Relaxed structures: I-42d AgAlTe2(101) on R-3m Ca2PI(0001)

3 cells of AgAlTe2(101) on 8 of Ca2PI(0001), with [11-1] along [1-100]; the film is strained by +0.9% and −2.2% in the plane and +0.9% along its normal. The learned potential PET-MAD placed the film on the substrate, for up to three pairs of terminations. DFT then relaxed up to 6 Å on each side of the interface, with the rest of the substrate held and the rest of the film rigid, and the same atoms of each slab alone.

The interface (24 Ag, 24 Al, 48 Ca, 24 I, 24 P and 48 Te atoms), relaxed in r2SCAN+rVV10:
192
Lattice="-6.4335 -3.7144 0 8.578 -14.8576 0 0 0 57.6" pbc="T T F"
I 6.308 -13.694 6.641
I 4.163 -9.979 6.641
I 2.019 -6.265 6.641
I -0.126 -2.55 6.641
Ca 6.295 -11.226 8.688
Ca 4.15 -7.512 8.688
Ca 2.006 -3.798 8.688
Ca -0.139 -0.083 8.688
Ca 4.394 -14.802 8.866
Ca 2.249 -11.088 8.866
Ca 0.105 -7.373 8.866
Ca -2.04 -3.659 8.866
P 2.145 -16.097 10.073
P 0 -12.382 10.073
P -2.144 -8.668 10.073
P -4.289 -4.953 10.073
P 4.283 -12.388 10.309
P 2.138 -8.674 10.309
P -0.006 -4.959 10.309
P -2.151 -1.245 10.309
Ca 2.089 -13.654 11.55
Ca -0.055 -9.939 11.55
Ca -2.2 -6.225 11.55
Ca -4.344 -2.511 11.55
Ca 6.482 -13.595 11.629
Ca 4.337 -9.881 11.629
Ca 2.193 -6.166 11.629
Ca 0.048 -2.452 11.629
I 4.289 -14.858 13.863
I 2.144 -11.143 13.863
I 6.434 -11.143 13.863
I 0 -7.429 13.863
I 4.289 -7.429 13.863
I -2.145 -3.714 13.863
I 2.144 -3.714 13.863
I 0 0 13.863
Ca 2.144 -16.096 16.146
Ca 0 -12.381 16.146
Ca 4.289 -12.381 16.146
Ca -2.145 -8.667 16.146
Ca 2.144 -8.667 16.146
Ca -4.289 -4.952 16.146
Ca 0 -4.952 16.146
Ca -2.145 -1.238 16.146
P 2.144 -13.619 17.552
P 6.433 -13.619 17.552
P 0 -9.905 17.552
P 4.289 -9.905 17.552
P -2.144 -6.191 17.552
P 2.144 -6.191 17.552
P -4.289 -2.476 17.552
P 0 -2.476 17.552
Ca 4.289 -14.858 18.959
Ca 2.144 -11.143 18.959
Ca 6.434 -11.143 18.959
Ca 0 -7.429 18.959
Ca 4.289 -7.429 18.959
Ca -2.145 -3.714 18.959
Ca 2.144 -3.714 18.959
Ca 0 0 18.959
I 2.144 -16.096 21.243
I 0 -12.381 21.243
I 4.289 -12.381 21.243
I -2.145 -8.667 21.243
I 2.144 -8.667 21.243
I -4.289 -4.952 21.243
I 0 -4.952 21.243
I -2.145 -1.238 21.243
Ca 6.424 -13.612 23.44
Ca -4.274 -2.502 23.446
Ca 2.131 -13.583 23.48
Ca 0.038 -9.904 23.537
Ca 4.276 -9.889 23.503
Ca 0.004 -2.543 23.535
Ca -2.172 -6.196 23.565
Ca 2.174 -6.153 23.574
P 4.256 -14.868 24.791
P 6.413 -11.112 24.812
P 0.028 -0.048 24.793
P -2.09 -11.134 24.914
P -2.175 -3.76 24.924
P 2.14 -11.114 24.997
P 0.045 -7.407 24.96
P 2.132 -3.705 25.101
Ca 2.121 -16.144 26.186
Ca 6.408 -16.028 26.189
Ca 4.335 -12.403 26.301
Ca -2.07 -8.621 26.314
Ca 2.21 -8.644 26.341
Ca 0.038 -12.476 26.351
Ca -0.064 -4.978 26.445
Ca -4.376 -4.86 26.389
I 6.493 -13.618 28.049
I 2.283 -13.904 28.382
I 3.586 -6.832 28.543
I -1.128 -2.867 28.614
Te 4.567 -10.598 29.389
Te -0.365 -7.073 29.396
Te -5.165 -3.393 29.479
Al 0.48 -13.711 30.356
Al 1.885 -6.279 30.486
Te 0.576 -11.106 30.589
Te 2.066 -3.686 30.606
Al -2.939 -2.724 30.604
Te 5.599 -15.085 31.137
Al 2.929 -10.339 31.443
Al 8.037 -14.234 31.454
Al -1.991 -6.791 31.485
Te 1.408 -15.367 32.137
Te 2.842 -7.851 32.318
Te -1.922 -4.32 32.351
Ag -0.96 -10.819 32.86
Ag 0.596 -3.236 32.904
Ag 3.787 -14.366 33.107
Te 3.77 -11.674 33.584
Te -1.235 -8.144 33.62
Te 0.304 -0.583 33.655
Ag 6.356 -11.05 34.415
Ag -3.595 -3.594 34.429
Ag 1.232 -7.32 34.509
Te 4.915 -15.809 35.185
Te -0.089 -12.095 35.185
Te 1.341 -4.666 35.185
Al 7.356 -15.108 35.788
Al 2.352 -11.394 35.788
Al -2.652 -7.68 35.788
Te 0.931 -16.293 36.494
Te 2.36 -8.864 36.494
Te -2.644 -5.15 36.494
Al 3.293 -15.433 37.209
Al -1.711 -11.719 37.209
Al -0.281 -4.29 37.209
Te 3.196 -12.875 37.783
Te -1.808 -9.161 37.783
Te -0.378 -1.732 37.783
Ag 5.687 -12.011 38.63
Ag 0.683 -8.297 38.63
Ag -4.321 -4.582 38.63
Te 4.123 -16.759 39.317
Te -0.881 -13.044 39.317
Te 0.549 -5.615 39.317
Ag 1.694 -12.332 40.053
Ag -3.31 -8.617 40.053
Ag -1.88 -1.188 40.053
Te 6.623 -13.388 40.841
Te 1.62 -9.674 40.841
Te -3.384 -5.959 40.841
Al 2.631 -16.402 41.444
Al 4.061 -8.973 41.444
Al -0.943 -5.259 41.444
Te 2.639 -13.872 42.15
Te -2.365 -10.157 42.15
Te -0.935 -2.729 42.15
Al 5.001 -13.012 42.865
Al -0.002 -9.298 42.865
Al -5.006 -5.583 42.865
Te 4.904 -10.454 43.439
Te -0.1 -6.74 43.439
Te -5.104 -3.025 43.439
Ag 0.962 -13.304 44.286
Ag 2.391 -5.876 44.286
Ag -2.612 -2.161 44.286
Te 5.832 -14.338 44.973
Te 0.828 -10.623 44.973
Te -4.176 -6.909 44.973
Ag 1.973 -17.34 45.709
Ag 3.402 -9.911 45.709
Ag -1.601 -6.196 45.709
Te 1.905 -14.691 46.52
Te 3.335 -7.263 46.52
Te -1.669 -3.548 46.52
Al 4.344 -13.986 47.098
Al -0.66 -10.272 47.098
Al 0.77 -2.843 47.098
Te 4.397 -11.431 47.79
Te -0.607 -7.717 47.79
Te -5.611 -4.002 47.79
Al 0.344 -14.355 48.622
Al 1.773 -6.927 48.622
Al -3.23 -3.212 48.622
Te 5.419 -15.426 49.022
Te 0.415 -11.712 49.022
Te 1.845 -4.283 49.022
Ag 7.738 -13.855 49.542
Ag 2.734 -10.141 49.542
Ag -2.27 -6.426 49.542
Ag 3.065 -15.317 50.178
Ag 4.495 -7.888 50.178
Ag -0.509 -4.174 50.178
Te 0.584 -15.377 50.988
Te 2.014 -7.948 50.988
Te -2.99 -4.234 50.988

The strained slab of I-42d AgAlTe2(101) alone (24 Ag, 24 Al and 48 Te atoms), relaxed in r2SCAN+rVV10:
96
Lattice="-6.4335 -3.7144 0 8.578 -14.8576 0 0 0 34.56" pbc="T T F"
Te 4.68 -10.897 6.579
Te -0.324 -7.183 6.578
Te -5.328 -3.468 6.578
Te 5.641 -14.891 7.556
Te 0.637 -11.177 7.556
Te 2.067 -3.748 7.556
Al 0.24 -13.698 7.839
Al 1.67 -6.27 7.84
Al -3.334 -2.555 7.839
Al 7.992 -14.195 8.49
Al 2.988 -10.481 8.49
Al -2.016 -6.766 8.49
Te 1.631 -15.333 9.234
Te 3.061 -7.905 9.234
Te -1.943 -4.19 9.234
Ag 4.201 -14.421 9.892
Ag -0.803 -10.707 9.892
Ag 0.626 -3.278 9.892
Te 3.823 -11.766 10.64
Te -1.181 -8.052 10.64
Te 0.248 -0.623 10.64
Ag -0.038 -14.758 11.384
Ag 1.392 -7.329 11.384
Ag -3.612 -3.615 11.384
Te 4.939 -15.816 12.179
Te -0.065 -12.102 12.179
Te 1.365 -4.673 12.179
Al 7.38 -15.115 12.782
Al 2.376 -11.401 12.782
Al -2.627 -7.686 12.782
Te 0.955 -16.3 13.488
Te 2.385 -8.871 13.488
Te -2.619 -5.157 13.488
Al 3.317 -15.44 14.203
Al -1.687 -11.725 14.203
Al -0.257 -4.297 14.203
Te 3.22 -12.882 14.777
Te -1.784 -9.168 14.777
Te -0.354 -1.739 14.777
Ag 5.711 -12.018 15.624
Ag 0.707 -8.303 15.624
Ag -4.297 -4.589 15.624
Te 4.147 -16.765 16.311
Te -0.856 -13.051 16.311
Te 0.573 -5.622 16.311
Ag 1.718 -12.338 17.047
Ag -3.286 -8.624 17.047
Ag -1.856 -1.195 17.047
Te 6.648 -13.395 17.835
Te 1.644 -9.681 17.835
Te -3.36 -5.966 17.835
Al 2.655 -16.409 18.438
Al 4.085 -8.98 18.438
Al -0.919 -5.265 18.438
Te 2.663 -13.879 19.144
Te -2.341 -10.164 19.144
Te -0.911 -2.736 19.144
Al 5.026 -13.019 19.859
Al 0.022 -9.305 19.859
Al -4.982 -5.59 19.859
Te 4.928 -10.461 20.433
Te -0.076 -6.747 20.433
Te -5.079 -3.032 20.433
Ag 0.986 -13.311 21.28
Ag 2.416 -5.883 21.28
Ag -2.588 -2.168 21.28
Te 5.856 -14.345 21.967
Te 0.852 -10.63 21.967
Te -4.152 -6.916 21.967
Ag 1.997 -17.346 22.703
Ag 3.427 -9.918 22.703
Ag -1.577 -6.203 22.703
Te 1.93 -14.698 23.514
Te 3.359 -7.269 23.514
Te -1.645 -3.555 23.514
Al 4.368 -13.993 24.091
Al -0.636 -10.279 24.091
Al 0.794 -2.85 24.091
Te 4.421 -11.438 24.784
Te -0.583 -7.724 24.784
Te -5.587 -4.009 24.784
Al 0.368 -14.362 25.616
Al 1.798 -6.934 25.616
Al -3.206 -3.219 25.616
Te 5.444 -15.433 26.015
Te 0.44 -11.719 26.015
Te 1.869 -4.29 26.015
Ag 7.762 -13.862 26.536
Ag 2.758 -10.148 26.536
Ag -2.246 -6.433 26.536
Ag 3.089 -15.324 27.172
Ag 4.519 -7.895 27.172
Ag -0.485 -4.181 27.172
Te 0.608 -15.384 27.982
Te 2.038 -7.955 27.982
Te -2.966 -4.241 27.982

The interface (24 Ag, 24 Al, 48 Ca, 24 I, 24 P and 48 Te atoms), relaxed in r2SCAN+rVV10:
192
Lattice="-6.4335 -3.7144 0 8.578 -14.8576 0 0 0 60.48" pbc="T T F"
I 6.308 -13.694 7.326
I 4.163 -9.979 7.326
I 2.019 -6.265 7.326
I -0.126 -2.55 7.326
Ca 6.295 -11.226 9.373
Ca 4.15 -7.512 9.373
Ca 2.006 -3.798 9.373
Ca -0.139 -0.083 9.373
Ca 4.394 -14.802 9.552
Ca 2.249 -11.088 9.552
Ca 0.105 -7.373 9.552
Ca -2.04 -3.659 9.552
P 2.145 -16.097 10.758
P 0 -12.382 10.758
P -2.144 -8.668 10.758
P -4.289 -4.953 10.758
P 4.283 -12.388 10.994
P 2.138 -8.674 10.994
P -0.006 -4.959 10.994
P -2.151 -1.245 10.994
Ca 2.089 -13.654 12.235
Ca -0.055 -9.939 12.235
Ca -2.2 -6.225 12.235
Ca -4.344 -2.511 12.235
Ca 6.482 -13.595 12.315
Ca 4.337 -9.881 12.315
Ca 2.193 -6.166 12.315
Ca 0.048 -2.452 12.315
I 4.289 -14.858 14.548
I 2.144 -11.143 14.548
I 6.434 -11.143 14.548
I 0 -7.429 14.548
I 4.289 -7.429 14.548
I -2.145 -3.714 14.548
I 2.144 -3.714 14.548
I 0 0 14.548
Ca 2.144 -16.096 16.831
Ca 0 -12.381 16.831
Ca 4.289 -12.381 16.831
Ca -2.145 -8.667 16.831
Ca 2.144 -8.667 16.831
Ca -4.289 -4.952 16.831
Ca 0 -4.952 16.831
Ca -2.145 -1.238 16.831
P 2.144 -13.619 18.238
P 6.433 -13.619 18.238
P 0 -9.905 18.238
P 4.289 -9.905 18.238
P -2.144 -6.191 18.238
P 2.144 -6.191 18.238
P -4.289 -2.476 18.238
P 0 -2.476 18.238
Ca 4.289 -14.858 19.645
Ca 2.144 -11.143 19.645
Ca 6.434 -11.143 19.645
Ca 0 -7.429 19.645
Ca 4.289 -7.429 19.645
Ca -2.145 -3.714 19.645
Ca 2.144 -3.714 19.645
Ca 0 0 19.645
I 2.144 -16.096 21.928
I 0 -12.381 21.928
I 4.289 -12.381 21.928
I -2.145 -8.667 21.928
I 2.144 -8.667 21.928
I -4.289 -4.952 21.928
I 0 -4.952 21.928
I -2.145 -1.238 21.928
Ca 2.178 -13.592 24.237
Ca 6.404 -13.637 24.17
Ca 0.029 -9.896 24.23
Ca 4.229 -9.933 24.176
Ca -2.086 -6.154 24.229
Ca 2.118 -6.215 24.155
Ca -0.023 -2.495 24.172
Ca -4.218 -2.445 24.247
P -0.004 -14.849 25.496
P -4.26 -7.428 25.472
P 4.289 -7.43 25.502
P -6.407 -3.704 25.5
P 4.307 -14.861 25.717
P 2.102 -11.163 25.695
P -0.008 -7.426 25.69
P -2.112 -3.701 25.73
Ca 2.058 -16.133 26.901
Ca -2.234 -8.721 26.922
Ca -4.341 -5.009 26.886
Ca -0.142 -12.458 26.955
Ca 6.595 -16 27.112
Ca 4.389 -12.316 27.069
Ca 2.224 -8.583 27.055
Ca 0.174 -4.908 27.084
I 6.609 -13.413 29.145
I 4.133 -9.93 29.087
I 0.289 -2.467 29.103
I 2.358 -6.108 29.185
Te -0.851 -7.289 31.75
Te 0.113 -13.377 31.864
Te -1.755 -1.071 32.032
Ag 0.087 -2.938 32.372
Ag 1.678 -15.363 32.495
Ag 0.891 -9.088 32.524
Ag 5.234 -11.654 33.188
Ag -2.062 -9.26 33.168
Ag -2.716 -3.14 33.427
Te 1.696 -4.625 33.64
Te 2.553 -10.754 33.718
Te 3.143 -17.112 33.791
Al -0.213 -6.407 34.113
Al 0.609 -12.487 34.222
Al 7.551 -15.028 34.306
Te 5.409 -13.671 35.04
Te -1.603 -11.212 34.997
Te -2.348 -5.177 35.103
Al 3.483 -15.335 35.706
Al 2.855 -9.085 35.718
Al -4.393 -6.714 35.684
Te 0.663 -7.747 36.232
Te 1.348 -13.939 36.285
Te -0.076 -1.59 36.309
Ag 5.801 -11.953 37.138
Ag -1.347 -9.477 37.138
Ag -2.062 -3.286 37.138
Te 4.261 -16.687 37.825
Te 3.546 -10.497 37.825
Te -3.602 -8.02 37.825
Ag 1.642 -12.37 38.561
Ag 0.927 -6.18 38.561
Ag -6.221 -3.703 38.561
Te 6.526 -13.453 39.349
Te -0.623 -10.977 39.349
Te -1.337 -4.786 39.349
Al 4.698 -15.217 39.952
Al 3.984 -9.026 39.952
Al -3.165 -6.55 39.952
Te 2.503 -13.959 40.658
Te 1.789 -7.768 40.658
Te -5.36 -5.292 40.658
Al 0.577 -15.575 41.373
Al -0.137 -9.384 41.373
Al -0.852 -3.193 41.373
Te 4.844 -10.497 41.947
Te -2.304 -8.021 41.947
Te -3.019 -1.83 41.947
Ag 2.851 -12.222 42.794
Ag 2.136 -6.032 42.794
Ag -5.013 -3.555 42.794
Te 1.31 -16.956 43.481
Te 0.596 -10.766 43.481
Te -0.119 -4.575 43.481
Ag 5.839 -15.116 44.217
Ag 5.125 -8.925 44.217
Ag -2.024 -6.449 44.217
Te 3.575 -13.722 45.005
Te 2.86 -7.531 45.005
Te -4.288 -5.055 45.005
Al 1.748 -15.486 45.608
Al 1.033 -9.295 45.608
Al 0.318 -3.104 45.608
Te 5.986 -10.513 46.314
Te -1.162 -8.037 46.314
Te -1.877 -1.846 46.314
Al 4.06 -12.129 47.029
Al 3.346 -5.939 47.029
Al -3.803 -3.462 47.029
Te 2.608 -16.957 47.602
Te 1.894 -10.766 47.602
Te 1.179 -4.575 47.602
Ag 7.012 -14.926 48.461
Ag -0.136 -12.45 48.461
Ag -0.851 -6.259 48.461
Te 4.743 -13.496 49.15
Te 4.028 -7.306 49.15
Te -3.12 -4.83 49.15
Ag 3.022 -15.566 49.979
Ag 2.307 -9.375 49.979
Ag 1.592 -3.185 49.979
Te 0.695 -14.101 50.531
Te -0.02 -7.91 50.531
Te -0.735 -1.719 50.531
Al 5.171 -12.026 51.298
Al -1.978 -9.55 51.298
Al -2.693 -3.359 51.298
Al 8.085 -14.425 51.903
Al 0.937 -11.948 51.903
Al 0.222 -5.758 51.903
Te 3.844 -16.872 52.281
Te 3.129 -10.681 52.281
Te 2.414 -4.491 52.281
Te 6.074 -13.555 53.18
Te -1.075 -11.078 53.18
Te -1.79 -4.888 53.18

The strained slab of I-42d AgAlTe2(101) alone (24 Ag, 24 Al and 48 Te atoms), relaxed in r2SCAN+rVV10:
96
Lattice="-6.4335 -3.7144 0 8.578 -14.8576 0 0 0 34.56" pbc="T T F"
Te -0.093 -13.437 6.6
Te -0.807 -7.245 6.601
Te -1.522 -1.055 6.601
Ag 1.612 -15.266 7.37
Ag 0.897 -9.075 7.371
Ag 0.183 -2.884 7.371
Ag 5.169 -11.692 8.059
Ag -1.979 -9.215 8.059
Ag -2.693 -3.025 8.059
Te 3.184 -17.032 8.526
Te 2.469 -10.841 8.526
Te 1.755 -4.65 8.526
Al 7.639 -15.036 8.959
Al 0.491 -12.56 8.959
Al -0.223 -6.369 8.959
Te 5.486 -13.737 9.813
Te -1.662 -11.261 9.813
Te -2.377 -5.07 9.813
Al 3.502 -15.327 10.498
Al 2.787 -9.136 10.498
Al -4.361 -6.66 10.498
Te 1.344 -13.948 11.05
Te 0.629 -7.757 11.05
Te -0.086 -1.567 11.05
Ag 5.8 -11.964 11.92
Ag -1.349 -9.487 11.92
Ag -2.064 -3.297 11.92
Te 4.259 -16.698 12.607
Te 3.544 -10.507 12.607
Te -3.604 -8.031 12.607
Ag 1.64 -12.381 13.342
Ag 0.925 -6.19 13.342
Ag -6.223 -3.714 13.342
Te 6.524 -13.464 14.131
Te -0.624 -10.987 14.131
Te -1.339 -4.797 14.131
Al 4.697 -15.227 14.733
Al 3.982 -9.036 14.733
Al -3.167 -6.56 14.733
Te 2.502 -13.969 15.439
Te 1.787 -7.778 15.439
Te -5.362 -5.302 15.439
Al 0.576 -15.585 16.154
Al -0.139 -9.395 16.154
Al -0.854 -3.204 16.154
Te 4.843 -10.507 16.728
Te -2.306 -8.031 16.728
Te -3.021 -1.84 16.728
Ag 2.849 -12.233 17.576
Ag 2.134 -6.042 17.576
Ag -5.014 -3.566 17.576
Te 1.309 -16.967 18.262
Te 0.594 -10.776 18.262
Te -0.121 -4.585 18.262
Ag 5.838 -15.126 18.998
Ag 5.123 -8.935 18.998
Ag -2.026 -6.459 18.998
Te 3.573 -13.733 19.787
Te 2.858 -7.542 19.787
Te -4.29 -5.066 19.787
Al 1.746 -15.496 20.389
Al 1.031 -9.305 20.389
Al 0.316 -3.115 20.389
Te 5.984 -10.524 21.095
Te -1.164 -8.047 21.095
Te -1.879 -1.857 21.095
Al 4.059 -12.14 21.81
Al 3.344 -5.949 21.81
Al -3.805 -3.473 21.81
Te 2.607 -16.967 22.384
Te 1.892 -10.776 22.384
Te 1.177 -4.586 22.384
Ag 7.01 -14.937 23.243
Ag -0.138 -12.46 23.243
Ag -0.853 -6.27 23.243
Te 4.741 -13.507 23.931
Te 4.027 -7.316 23.931
Te -3.122 -4.84 23.931
Ag 3.02 -15.576 24.761
Ag 2.305 -9.386 24.761
Ag 1.591 -3.195 24.761
Te 0.693 -14.111 25.312
Te -0.022 -7.92 25.312
Te -0.736 -1.73 25.312
Al 5.169 -12.037 26.079
Al -1.98 -9.56 26.079
Al -2.694 -3.37 26.079
Al 8.083 -14.435 26.684
Al 0.935 -11.959 26.684
Al 0.22 -5.768 26.684
Te 3.842 -16.882 27.062
Te 3.127 -10.692 27.062
Te 2.412 -4.501 27.062
Te 6.072 -13.565 27.961
Te -1.077 -11.089 27.961
Te -1.792 -4.898 27.961
